Relaxed structures from a DFT study of interstitial H near the interface of amorphous HfO2 on amorphous InGaZnO4

They can include metastable forms and reference structures, such as a clean host or a free molecule. Learned potentials proposed many of the starting structures, and made any amorphous part.

A periodic cell (Ga20HHf40In20O160Zn20, charge +1), relaxed in r2SCAN:
261
Lattice="11 0 0 0 11 0 0 0 26.3517" pbc="T T T"
O 7.873 1.053 0.063
O 6.051 8.407 0.098
In 1.718 9.329 0.237
O 4.389 5.705 0.418
O 5.186 0.09 0.474
Ga 0.87 4.342 0.716
O 3.436 8.278 0.655
In 9.53 2.161 0.887
O 10.385 5.606 0.886
Zn 5.229 2.028 0.981
O 0.208 7.968 1.131
O 7.63 9.784 1.537
Zn 6.977 7.488 1.562
O 7.179 5.423 1.675
In 4.851 9.568 1.822
In 1.885 1.052 1.906
In 9.694 9.543 1.864
O 0.741 10.301 1.866
O 0.755 2.849 1.989
O 1.849 5.371 1.988
Zn 7.251 0.586 2.095
O 3.66 2.173 2.204
Ga 8.996 5.514 2.226
In 3.633 6.616 2.153
O 8.768 7.451 2.319
O 6.595 2.413 2.363
Ga 0.658 6.777 2.486
O 9.229 3.673 2.629
O 9.225 0.896 2.686
O 5.357 7.738 2.762
O 3.209 10.461 2.824
Zn 2.963 3.801 2.898
Zn 6.178 4.207 2.869
O 2.002 7.826 3.147
O 4.526 4.933 3.487
O 5.851 10.838 3.46
O 10.465 5.935 3.648
Ga 1.645 9.623 3.583
Zn 4.248 0.952 3.702
Zn 8.154 2.449 3.819
In 0.102 3.846 3.792
O 10.299 9.285 3.937
O 1.21 0.612 4.105
O 7.682 5.934 4.53
In 9.101 7.594 4.523
In 10.168 0.364 4.6
O 2.002 4.004 4.589
In 5.804 7.083 4.691
Ga 6.796 10.331 4.929
O 6.798 3.224 5.034
O 3.716 6.864 5.044
O 7.239 8.593 5.046
O 10.182 2.63 5.191
O 8.152 0.606 5.291
O 3.756 1.711 5.401
O 2.093 9.455 5.454
In 3.638 4.827 5.566
Ga 7.281 4.76 5.901
In 2.015 0.633 6.08
Zn 5.438 2.166 6.054
Ga 3.031 8.059 6.206
O 5.654 5.554 6.332
O 5.98 0.049 6.468
O 9.881 7.531 6.489
O 10.936 10.717 6.506
Zn 0.384 8.787 6.742
Ga 10.607 3.057 6.935
O 4.724 8.507 6.934
Ga 7.721 0.981 7.113
O 0.072 4.77 7.394
O 8.367 4.837 7.391
O 1.79 7.447 7.405
O 0.984 1.923 7.597
O 3.272 4.48 7.587
Ga 9.75 6.089 7.575
Ga 4.831 10.194 7.619
O 6.463 2.294 7.702
Zn 5.582 6.928 7.72
O 9.187 2.136 7.766
O 3.097 10.796 7.75
Zn 1.722 5.615 8.062
O 8.385 10.612 8.182
In 10.385 0.387 8.427
O 7.265 7.137 8.652
O 0.591 9.558 8.868
In 7.838 3.456 8.981
Zn 2.002 2.283 9.143
Ga 4.205 4.521 9.247
In 7.724 9.02 9.226
O 4.56 6.402 9.295
O 10.283 6.686 9.307
Ga 2.341 10.043 9.278
O 5.536 10.598 9.308
Zn 5.512 1.571 9.388
O 3.912 2.669 9.579
O 3.579 8.842 9.924
O 6.083 4.381 10.028
O 2.354 5.428 10.043
Ga 10.945 8.313 10.08
O 7.219 1.885 10.253
O 2.247 0.474 10.383
O 10.171 0.906 10.399
O 9.195 3.937 10.505
Ga 3.138 7.099 10.518
In 6.367 6.468 10.565
O 9.321 8.995 10.629
Ga 9.665 5.684 10.748
O 1.342 2.827 10.909
O 6.522 8.642 10.933
Ga 4.977 9.643 10.864
O 1.415 7.902 11.111
In 8.401 0.622 11.349
Zn 0.68 0.563 11.596
In 3.269 2.008 11.623
Ga 1.661 4.5 11.605
O 8.219 6.397 11.608
Zn 6.516 3.07 11.839
O 5.238 1.436 11.9
O 0.012 5.304 11.928
O 4.523 6.876 11.906
O 3.443 4.091 12.108
In 9.85 3.234 12.445
H 5.194 0.66 12.493
In 8.65 8.427 12.594
O 0.216 9.91 12.554
O 4.598 9.89 12.643
O 7.977 2.143 12.882
Ga 4.45 5.336 12.91
Ga 1.043 8.312 12.987
O 7.984 10.464 12.975
O 6.142 4.541 13.116
O 10.78 1.543 13.167
O 2.589 0.996 13.31
O 10.398 7.487 13.439
Zn 5.573 8.409 13.415
O 2.018 6.685 13.469
O 1.142 3.896 13.574
Zn 7.744 5.757 13.672
O 7.201 7.602 13.776
O 9.387 4.598 13.981
Zn 10.314 10.724 13.983
Zn 3.306 10.331 14.124
Hf 0.227 5.705 14.156
Hf 1.409 2.124 14.483
Hf 7.429 0.965 14.612
O 4.271 5.558 14.745
O 1.916 8.908 14.661
O 5.656 2.263 15.044
O 4.682 8.32 15.172
Hf 3.002 7.15 15.268
Hf 5.669 4.239 15.386
O 8.972 10.876 15.362
O 0.662 0.32 15.509
O 7.343 5.202 15.649
O 8.415 2.35 15.722
O 6.094 10.839 15.698
O 2.871 2.635 15.831
O 1.645 5.664 15.832
O 0.064 2.794 15.922
O 10.187 6.011 15.922
O 3.365 10.753 16.039
Hf 9.179 4.263 16.196
Hf 4.528 1.286 16.513
Hf 9.985 1.16 16.578
Hf 5.814 9.045 16.728
Hf 1.309 9.753 16.716
O 7.502 8.085 16.897
O 2.393 7.891 17.102
O 10.803 8.273 17.106
O 5.381 4.259 17.316
Hf 0.588 6.42 17.446
Hf 1.77 3.369 17.483
O 10.884 4.34 17.648
O 5.049 7.39 17.797
O 10.49 10.612 17.817
O 5.85 1.462 18.026
O 8.294 4.626 17.95
Hf 6.74 6.111 18.122
Hf 9.034 8.768 18.12
O 9.33 1.995 18.298
O 3.472 2.288 18.251
O 2.256 10.284 18.333
O 2.112 5.159 18.547
O 5.119 9.899 18.499
O 7.974 10.427 18.548
O 1.03 1.991 18.652
Hf 3.543 8.503 18.993
Hf 5.221 3.215 19.143
O 8.106 7.194 19.169
Hf 9.828 3.793 19.306
O 10.581 6.13 19.308
Hf 9.666 0.432 19.643
Hf 6.312 0.248 19.737
Hf 2.558 0.854 19.678
O 5.83 5.306 19.667
O 1.657 7.779 19.659
O 9.973 8.93 19.96
O 6.845 2.504 20.154
O 4.558 1.273 20.359
Hf 1.384 5.776 20.371
O 8.626 4.791 20.53
O 0.511 0.171 20.603
O 4.271 7.592 20.619
O 2.999 9.926 20.593
O 0.427 4.041 20.717
O 9.687 2.215 20.762
O 4.169 3.831 20.777
O 8.106 0.174 20.919
Hf 9.253 6.704 20.896
Hf 0.788 9.125 21.026
O 2.268 2.002 21.379
O 5.981 9.924 21.429
Hf 4.678 5.722 21.572
Hf 7.54 3.536 21.73
O 0.161 7.029 21.737
O 7.897 7.832 21.843
Hf 0.379 2.245 21.873
O 2.554 5.943 21.975
Hf 4.179 9.23 22.238
Hf 4.126 2.336 22.312
O 6.516 5.204 22.264
Hf 7.895 9.779 22.389
O 2.077 8.692 22.587
O 10.067 9.554 22.561
O 4.026 0.226 22.83
O 6.162 2.419 22.869
O 8.963 5.649 22.855
O 5.083 7.388 23.068
O 4.15 4.289 23.196
O 8.714 2.898 23.255
O 0.603 0.817 23.448
Hf 1.532 6.967 23.444
O 0.407 3.402 23.518
Hf 7.256 6.723 23.547
O 8.51 0.117 24.013
O 7.254 8.761 24.11
O 3.259 2.123 24.29
Hf 9.689 4.424 24.342
Hf 10.395 10.417 24.367
O 3.961 9.267 24.493
O 6.115 0.307 24.568
Hf 7.311 1.992 24.574
O 0.1 6.022 24.595
O 2.954 6.34 24.693
Hf 4.12 0.24 24.86
O 5.896 5.843 24.865
O 0.612 8.631 24.883
Hf 1.196 2.064 25
Hf 3.994 4.344 25.162
O 8.492 6.349 25.258
Hf 4.585 7.422 25.288
O 8.235 3.604 25.608
O 5.565 3.068 25.719
Hf 7.271 10.026 25.787
O 10.791 0.804 25.922
O 10.74 3.344 25.923
Hf 10.159 7.271 25.863
O 9.3 9.249 25.908
O 2.257 3.689 26.009
O 2.38 0.389 26.115
Zn 6.844 4.826 26.225

A periodic cell (Ga20HHf40In20O160Zn20, net moment 1 μB), relaxed in r2SCAN:
261
Lattice="11 0 0 0 11 0 0 0 26.3517" pbc="T T T"
O 7.879 1.055 0.051
O 6.055 8.399 0.092
In 1.722 9.319 0.238
O 4.385 5.701 0.41
O 5.184 0.084 0.463
Ga 0.859 4.338 0.713
O 3.442 8.27 0.651
In 9.534 2.155 0.899
O 10.365 5.591 0.864
Zn 5.233 2.025 0.988
O 0.216 7.954 1.125
O 7.622 9.789 1.528
Zn 6.973 7.483 1.568
O 7.174 5.418 1.685
In 4.852 9.567 1.822
In 1.877 1.048 1.909
In 9.691 9.548 1.863
O 0.739 10.293 1.852
O 0.739 2.841 1.976
O 1.842 5.369 1.977
Zn 7.257 0.588 2.102
O 3.654 2.168 2.193
Ga 8.993 5.513 2.222
In 3.642 6.603 2.164
O 6.609 2.412 2.349
O 8.773 7.457 2.299
Ga 0.667 6.778 2.49
O 9.225 3.666 2.629
O 9.24 0.869 2.669
O 5.359 7.741 2.764
O 3.204 10.455 2.814
Zn 2.966 3.793 2.905
Zn 6.198 4.198 2.923
O 2.01 7.827 3.141
O 5.843 10.84 3.45
O 4.517 4.93 3.47
O 10.46 5.936 3.634
Ga 1.639 9.62 3.585
Zn 4.237 0.944 3.702
Zn 8.166 2.443 3.841
In 0.1 3.844 3.792
O 10.316 9.282 3.929
O 1.209 0.611 4.094
O 7.678 5.955 4.52
In 9.107 7.599 4.521
In 10.171 0.36 4.603
O 1.997 4.01 4.583
In 5.801 7.119 4.712
Ga 6.794 10.352 4.924
O 6.775 3.264 4.996
O 3.708 6.86 5.036
O 7.255 8.619 5.03
O 10.174 2.629 5.187
O 8.144 0.644 5.266
O 3.746 1.716 5.39
O 2.093 9.456 5.451
In 3.645 4.822 5.568
Ga 7.281 4.782 5.896
Zn 5.424 2.193 6.046
In 2.012 0.637 6.082
Ga 3.03 8.057 6.203
O 5.657 5.576 6.333
O 5.979 0.067 6.459
O 9.889 7.539 6.485
O 10.938 10.725 6.506
Zn 0.385 8.796 6.758
Ga 10.606 3.069 6.933
O 4.736 8.51 6.907
Ga 7.724 1 7.104
O 0.076 4.782 7.386
O 8.369 4.848 7.382
O 1.799 7.46 7.419
O 0.981 1.932 7.599
O 3.273 4.485 7.596
Ga 9.751 6.101 7.577
Ga 4.838 10.194 7.61
O 6.463 2.318 7.682
Zn 5.59 6.942 7.731
O 3.102 10.795 7.748
O 9.185 2.155 7.768
Zn 1.724 5.622 8.064
O 8.391 10.623 8.159
In 10.383 0.403 8.435
O 7.275 7.147 8.665
O 0.589 9.568 8.875
In 7.83 3.478 8.979
Zn 2.002 2.294 9.143
In 7.719 9.043 9.233
Ga 4.204 4.53 9.255
O 4.561 6.417 9.302
O 10.295 6.687 9.312
Ga 2.344 10.045 9.275
O 5.545 10.6 9.303
Zn 5.509 1.576 9.351
O 3.912 2.669 9.582
O 3.583 8.851 9.935
O 6.074 4.392 10.045
O 2.363 5.426 10.057
Ga 10.947 8.317 10.085
O 7.199 1.903 10.246
O 2.244 0.473 10.387
O 10.146 0.922 10.415
O 9.196 3.942 10.504
Ga 3.141 7.106 10.525
In 6.375 6.478 10.566
O 9.322 8.995 10.643
Ga 9.674 5.687 10.752
O 1.342 2.82 10.92
Ga 4.98 9.661 10.87
O 6.523 8.651 10.958
O 1.418 7.902 11.12
In 8.353 0.596 11.327
Zn 0.666 0.571 11.586
In 3.28 1.992 11.617
Ga 1.668 4.492 11.613
O 8.225 6.391 11.624
Zn 6.506 3.064 11.834
O 5.247 1.413 11.919
O 0.018 5.298 11.937
O 4.528 6.874 11.925
O 3.453 4.076 12.114
In 9.833 3.214 12.428
H 5.184 0.653 12.53
In 8.643 8.418 12.6
O 0.241 9.922 12.567
O 4.59 9.877 12.656
O 7.967 2.129 12.881
Ga 4.457 5.324 12.911
Ga 1.045 8.316 12.991
O 8.019 10.464 13.004
O 6.146 4.526 13.134
O 10.787 1.552 13.185
O 2.611 1.002 13.325
O 10.404 7.488 13.448
Zn 5.559 8.372 13.396
O 2.02 6.688 13.481
O 1.169 3.903 13.586
Zn 7.751 5.749 13.665
O 7.197 7.592 13.789
O 9.394 4.584 13.982
Zn 10.29 10.729 13.968
Zn 3.305 10.324 14.126
Hf 0.23 5.7 14.152
Hf 1.415 2.126 14.476
Hf 7.438 0.96 14.616
O 4.27 5.547 14.75
O 1.917 8.903 14.678
O 5.665 2.258 15.054
O 4.684 8.307 15.174
Hf 3.004 7.14 15.273
Hf 5.676 4.235 15.384
O 8.978 10.875 15.382
O 0.67 0.319 15.517
O 8.429 2.349 15.721
O 7.348 5.201 15.655
O 6.099 10.836 15.704
O 2.88 2.629 15.838
O 1.649 5.653 15.842
O 0.08 2.797 15.931
O 10.19 6.008 15.922
O 3.376 10.741 16.045
Hf 9.184 4.261 16.192
Hf 4.529 1.282 16.515
Hf 10 1.159 16.581
Hf 5.811 9.042 16.72
Hf 1.311 9.749 16.71
O 7.5 8.083 16.897
O 2.394 7.883 17.11
O 10.803 8.272 17.105
O 5.388 4.26 17.319
Hf 0.588 6.418 17.445
Hf 1.771 3.367 17.478
O 10.884 4.34 17.654
O 5.05 7.388 17.801
O 10.489 10.609 17.821
O 5.851 1.462 18.03
O 8.295 4.62 17.95
Hf 6.739 6.107 18.117
Hf 9.033 8.767 18.116
O 9.33 1.987 18.301
O 3.473 2.289 18.257
O 2.257 10.281 18.333
O 5.119 9.896 18.498
O 1.03 1.987 18.647
O 2.112 5.158 18.551
O 7.972 10.422 18.551
Hf 3.542 8.503 18.991
Hf 5.224 3.216 19.144
O 8.107 7.191 19.166
Hf 9.824 3.785 19.303
O 10.58 6.136 19.308
Hf 9.665 0.425 19.644
Hf 6.311 0.245 19.736
Hf 2.558 0.853 19.676
O 5.829 5.308 19.666
O 1.656 7.78 19.663
O 9.97 8.937 19.958
O 6.847 2.508 20.156
O 4.56 1.27 20.361
Hf 1.38 5.775 20.37
O 8.622 4.786 20.524
O 0.514 0.17 20.601
O 4.268 7.591 20.618
O 3.001 9.925 20.592
O 0.422 4.041 20.714
O 9.688 2.21 20.763
O 4.168 3.83 20.775
O 8.102 0.173 20.919
Hf 9.25 6.696 20.894
Hf 0.785 9.124 21.027
O 2.268 2.002 21.375
O 5.98 9.919 21.427
Hf 4.674 5.722 21.571
Hf 7.542 3.538 21.735
O 0.156 7.027 21.737
O 7.899 7.829 21.842
Hf 0.379 2.246 21.874
O 2.55 5.943 21.973
Hf 4.178 9.228 22.238
Hf 4.126 2.335 22.312
O 6.512 5.203 22.262
Hf 7.897 9.777 22.388
O 2.075 8.692 22.585
O 10.069 9.552 22.556
O 4.025 0.225 22.828
O 8.955 5.635 22.846
O 6.16 2.422 22.866
O 5.081 7.384 23.065
O 4.146 4.288 23.194
O 8.715 2.891 23.257
O 0.602 0.814 23.443
Hf 1.527 6.967 23.446
O 0.406 3.402 23.515
Hf 7.253 6.72 23.547
O 8.511 0.11 24.007
O 7.249 8.76 24.104
O 3.258 2.121 24.286
Hf 9.681 4.425 24.348
Hf 10.394 10.413 24.369
O 3.963 9.264 24.489
O 6.114 0.308 24.561
Hf 7.308 1.995 24.577
O 0.093 6.021 24.589
O 2.95 6.338 24.688
Hf 4.118 0.238 24.86
O 5.895 5.84 24.863
O 0.612 8.626 24.88
Hf 1.192 2.058 24.999
Hf 3.985 4.341 25.16
O 8.49 6.354 25.244
Hf 4.584 7.418 25.292
O 8.218 3.617 25.6
O 5.556 3.063 25.716
Hf 7.267 10.027 25.785
O 10.79 0.796 25.914
O 10.729 3.331 25.915
Hf 10.155 7.269 25.865
O 9.297 9.247 25.903
O 2.245 3.69 25.998
O 2.377 0.386 26.105
Zn 6.818 4.818 26.244

A periodic cell (Ga20HHf40In20O160Zn20, charge -1), relaxed in r2SCAN:
261
Lattice="11 0 0 0 11 0 0 0 26.3517" pbc="T T T"
O 7.894 1.049 0.047
O 6.066 8.405 0.091
In 1.73 9.335 0.228
O 4.373 5.728 0.449
O 5.191 0.095 0.466
Ga 0.87 4.357 0.724
O 3.438 8.28 0.683
In 9.538 2.17 0.905
O 10.382 5.617 0.886
Zn 5.246 2.034 1.009
O 0.211 7.986 1.117
O 7.631 9.785 1.528
Zn 6.988 7.512 1.589
O 7.185 5.434 1.697
In 4.844 9.577 1.82
O 0.752 10.31 1.844
In 1.885 1.055 1.924
In 9.701 9.589 1.86
O 0.763 2.859 1.991
O 1.846 5.387 1.984
Zn 7.281 0.608 2.058
O 3.668 2.155 2.198
Ga 8.999 5.522 2.233
In 3.644 6.609 2.239
O 6.659 2.433 2.342
O 8.796 7.469 2.299
Ga 0.649 6.785 2.465
O 9.278 0.846 2.637
O 9.232 3.67 2.641
O 5.375 7.761 2.78
O 3.204 10.453 2.834
Zn 2.947 3.78 2.876
Zn 6.216 4.207 2.925
O 1.977 7.841 3.132
O 4.514 4.862 3.449
O 5.846 10.875 3.368
O 10.462 5.941 3.636
Ga 1.614 9.629 3.581
Zn 4.228 0.939 3.726
In 0.101 3.856 3.805
Zn 8.17 2.451 3.875
O 10.349 9.299 3.922
O 1.229 0.632 4.1
O 7.678 5.989 4.53
In 9.136 7.609 4.515
In 10.2 0.374 4.613
O 1.996 4.006 4.563
In 5.803 7.201 4.758
Ga 6.848 10.391 4.803
O 3.681 6.81 4.891
O 6.76 3.28 5.016
O 7.31 8.667 4.952
O 8.171 0.687 5.207
O 10.151 2.632 5.174
O 3.73 1.754 5.389
O 2.09 9.446 5.429
In 3.661 4.798 5.53
Ga 7.267 4.81 5.89
In 2.029 0.624 6.11
Zn 5.431 2.156 6.065
Ga 3 7.991 6.082
O 5.952 0.098 6.258
O 5.645 5.614 6.3
O 9.914 7.511 6.467
O 10.985 10.745 6.503
O 4.77 8.449 6.654
Zn 0.395 8.794 6.776
Ga 10.578 3.028 6.935
Ga 7.726 0.925 7.09
O 0.074 4.747 7.317
O 1.818 7.389 7.331
O 8.336 4.851 7.388
Ga 4.906 10.115 7.432
O 3.287 4.476 7.536
Ga 9.759 6.062 7.547
O 0.968 1.933 7.586
O 6.457 2.207 7.708
Zn 5.586 6.971 7.718
O 3.183 10.728 7.71
O 9.163 2.131 7.777
Zn 1.729 5.574 8.043
O 8.511 10.507 7.955
In 10.391 0.359 8.482
O 7.212 7.256 8.69
O 0.632 9.489 8.793
O 5.867 10.395 8.924
In 7.758 3.423 8.962
Zn 1.967 2.337 9.141
Ga 4.194 4.532 9.235
O 4.492 6.445 9.195
O 10.326 6.576 9.272
In 7.613 9.185 9.254
Ga 2.398 10.032 9.267
Zn 5.409 1.34 9.382
O 3.875 2.693 9.533
O 6.083 4.492 9.977
O 2.389 5.366 10.041
Ga 10.958 8.241 9.995
O 3.637 8.903 10.008
O 1.947 0.509 10.197
O 9.885 0.831 10.43
O 7.002 1.975 10.36
O 9.092 3.914 10.511
Ga 3.155 7.109 10.477
O 9.337 8.878 10.533
In 6.323 6.594 10.551
Ga 9.646 5.643 10.733
O 1.277 2.795 10.934
O 4.73 0.528 11.041
O 1.418 7.829 11.038
O 6.514 8.796 11.087
Ga 4.886 9.736 11.207
Zn 0.482 0.543 11.509
In 8.078 0.65 11.492
In 3.26 1.837 11.547
Ga 1.702 4.439 11.611
O 8.19 6.359 11.592
Zn 6.704 3.327 11.772
O 4.526 6.711 11.795
O 0.011 5.228 11.903
O 3.469 3.934 12.131
In 9.9 3.219 12.432
In 8.664 8.356 12.498
O 0.479 9.957 12.615
O 8.034 2.256 12.909
Ga 4.418 5.262 12.891
Ga 1.129 8.295 12.937
O 4.253 9.328 12.899
H 6.277 0.517 13.014
O 8.464 10.377 13.019
O 10.83 1.541 13.18
O 6.143 4.531 13.16
O 2.721 1.072 13.392
O 2.08 6.694 13.45
O 10.459 7.477 13.361
O 1.178 3.906 13.614
Zn 7.768 5.748 13.69
Zn 5.632 8.378 13.745
O 7.281 7.594 13.813
Zn 10.247 10.691 13.916
O 9.426 4.623 13.983
Hf 0.268 5.726 14.139
Zn 3.272 10.351 14.171
Hf 1.404 2.106 14.48
Hf 7.283 0.957 14.623
O 4.282 5.566 14.723
O 1.882 8.841 14.785
O 5.597 2.285 15.159
Hf 3.049 7.193 15.312
Hf 5.661 4.259 15.423
O 8.83 10.898 15.414
O 0.563 0.292 15.519
O 4.783 8.255 15.515
O 8.384 2.416 15.717
O 7.353 5.189 15.658
O 1.686 5.704 15.838
O 5.994 10.844 15.798
O 2.834 2.623 15.901
O 10.232 6.015 15.918
O 0.061 2.785 15.958
O 3.21 10.787 16.082
Hf 9.185 4.273 16.171
Hf 9.883 1.162 16.538
Hf 4.472 1.248 16.568
Hf 1.301 9.751 16.691
O 7.55 7.84 16.926
Hf 5.996 9.114 17
O 10.81 8.265 17.129
O 2.427 7.861 17.192
O 5.387 4.375 17.369
Hf 0.609 6.42 17.436
Hf 1.723 3.323 17.515
O 10.876 4.343 17.685
O 10.295 10.596 17.81
O 8.311 4.617 17.971
O 5.856 1.542 18.056
O 5.168 7.52 18.078
Hf 9.016 8.708 18.124
Hf 6.777 6.117 18.15
O 9.275 1.947 18.327
O 3.446 2.284 18.31
O 7.531 10.096 18.325
O 2.115 10.271 18.404
O 4.892 10.078 18.532
O 2.11 5.131 18.571
O 0.973 1.958 18.72
Hf 3.519 8.534 19.031
Hf 5.215 3.265 19.168
Hf 9.795 3.737 19.292
O 10.596 6.184 19.331
O 8.141 7.177 19.258
Hf 6.279 0.282 19.697
Hf 9.823 0.414 19.663
Hf 2.568 0.837 19.713
O 5.842 5.316 19.739
O 1.669 7.778 19.731
O 9.991 9.074 19.934
O 6.831 2.539 20.198
O 4.562 1.292 20.407
Hf 1.378 5.769 20.368
O 8.642 4.758 20.552
O 2.986 9.938 20.646
O 8.133 0.077 20.715
O 0.578 0.196 20.685
O 0.391 4.058 20.736
O 4.254 7.633 20.703
O 9.717 2.177 20.788
O 4.152 3.856 20.803
Hf 9.262 6.652 20.937
Hf 0.807 9.124 21.056
O 2.28 2.036 21.395
O 5.993 9.96 21.46
Hf 4.671 5.747 21.585
Hf 7.511 3.582 21.764
O 0.149 7.054 21.769
Hf 0.395 2.28 21.893
O 7.931 7.839 21.867
O 2.538 5.936 21.99
Hf 4.125 2.352 22.328
O 6.505 5.243 22.305
Hf 4.19 9.237 22.272
Hf 7.908 9.795 22.337
O 10.087 9.587 22.55
O 2.089 8.692 22.626
O 4.02 0.24 22.854
O 6.158 2.439 22.9
O 8.943 5.643 22.879
O 5.098 7.413 23.121
O 4.154 4.306 23.221
O 8.713 2.92 23.262
O 0.616 0.841 23.467
O 0.409 3.428 23.545
Hf 1.529 6.965 23.452
Hf 7.243 6.757 23.581
O 8.514 0.159 23.954
O 7.277 8.804 24.089
O 3.264 2.143 24.311
Hf 9.687 4.434 24.364
Hf 10.387 10.443 24.36
O 3.955 9.282 24.534
O 6.12 0.323 24.571
Hf 7.323 1.998 24.577
O 0.086 6.039 24.608
O 2.946 6.342 24.709
Hf 4.123 0.259 24.877
O 5.891 5.848 24.901
O 0.602 8.651 24.883
Hf 1.201 2.073 25.022
Hf 3.999 4.355 25.184
O 8.479 6.381 25.274
Hf 4.568 7.421 25.334
O 8.233 3.616 25.622
O 5.566 3.079 25.746
Hf 7.261 10.031 25.78
O 10.787 0.816 25.923
O 10.738 3.351 25.939
Hf 10.15 7.301 25.868
O 9.294 9.28 25.891
O 2.256 3.704 26.021
O 2.378 0.406 26.12
Zn 6.831 4.822 26.26
